Relaxed structures: Pn-3m Ag2O(110) on Fd-3m Si(110)

2 cells of Ag2O(110) on 3 of Si(110), with [1-10] along [1-1-2]; the film is strained by −0.5% and −0.5% in the plane and +1.1% along its normal. The learned potential PET-MAD placed the film on the substrate, for up to three pairs of terminations. DFT then relaxed up to 6 Å on each side of the interface, with the rest of the substrate held and the rest of the film rigid, and the same atoms of each slab alone.

The strained slab of Pn-3m Ag2O(110) alone (56 Ag and 28 O atoms), relaxed in r2SCAN+rVV10:
84
Lattice="3.8403 5.431 0 -7.6806 5.431 0 0 0 34.56" pbc="T T F"
Ag 1.55 3.434 6.549
Ag -4.226 3.453 6.552
O -0.433 2.636 6.825
O -4.11 5.587 6.825
O -0.486 6.748 6.832
O -4.159 9.694 6.825
Ag -2.245 1.615 7.114
Ag -0.84 4.699 7.115
Ag -6.195 5.302 7.127
Ag -3.729 7.634 7.124
Ag 0.332 2.091 8.701
Ag 2.745 4.83 8.69
Ag -3.324 5.052 8.694
Ag -1.265 7.296 8.703
Ag -2.342 2.1 10.318
O -2.36 4.17 10.315
Ag -0.38 4.784 10.321
Ag -6.097 4.855 10.319
O 1.575 5.461 10.294
O -6.174 6.926 10.315
Ag -4.216 7.595 10.319
O -2.24 8.217 10.297
Ag 0.572 2.133 12.019
Ag -3.269 4.849 12.019
Ag 2.503 4.848 12.012
Ag -1.338 7.564 12.012
Ag -2.305 2.129 13.709
O -0.37 2.802 13.71
Ag -6.145 4.845 13.709
Ag -0.385 4.851 13.706
O -4.21 5.518 13.71
O -0.403 6.899 13.708
Ag -4.225 7.566 13.706
O -4.243 9.614 13.708
Ag 0.583 2.133 15.394
Ag -3.258 4.848 15.394
Ag 2.492 4.849 15.4
Ag -1.348 7.564 15.4
Ag -2.305 2.135 17.087
O -2.323 4.183 17.089
Ag -0.385 4.845 17.091
Ag -6.146 4.851 17.087
O 1.55 5.518 17.092
O -6.163 6.899 17.089
Ag -4.225 7.56 17.091
O -2.29 8.233 17.092
Ag 0.572 2.133 18.782
Ag -3.269 4.849 18.782
Ag 2.503 4.848 18.775
Ag -1.338 7.564 18.775
Ag -2.305 2.129 20.472
O -0.37 2.802 20.473
Ag -6.145 4.845 20.472
Ag -0.385 4.851 20.469
O -4.21 5.518 20.473
O -0.403 6.899 20.471
Ag -4.225 7.566 20.469
O -4.243 9.614 20.471
Ag 0.583 2.133 22.157
Ag -3.258 4.848 22.157
Ag 2.492 4.849 22.163
Ag -1.348 7.564 22.163
Ag -2.312 2.158 23.862
O -2.366 4.223 23.897
Ag -6.152 4.873 23.862
Ag -0.4 4.862 23.86
O 1.558 5.524 23.851
O -6.206 6.939 23.897
Ag -4.24 7.577 23.86
O -2.283 8.239 23.851
Ag 2.654 4.739 25.435
Ag -1.186 7.455 25.435
Ag 0.478 2.217 25.575
Ag -3.362 4.933 25.575
Ag -2.426 2.423 27.053
Ag -0.677 4.892 27.059
Ag -6.267 5.138 27.053
Ag -4.517 7.608 27.059
O -0.457 2.883 27.255
O -4.298 5.598 27.255
O -0.426 6.936 27.344
O -4.266 9.652 27.344
Ag 1.747 5.402 28.039
Ag -2.093 8.118 28.039
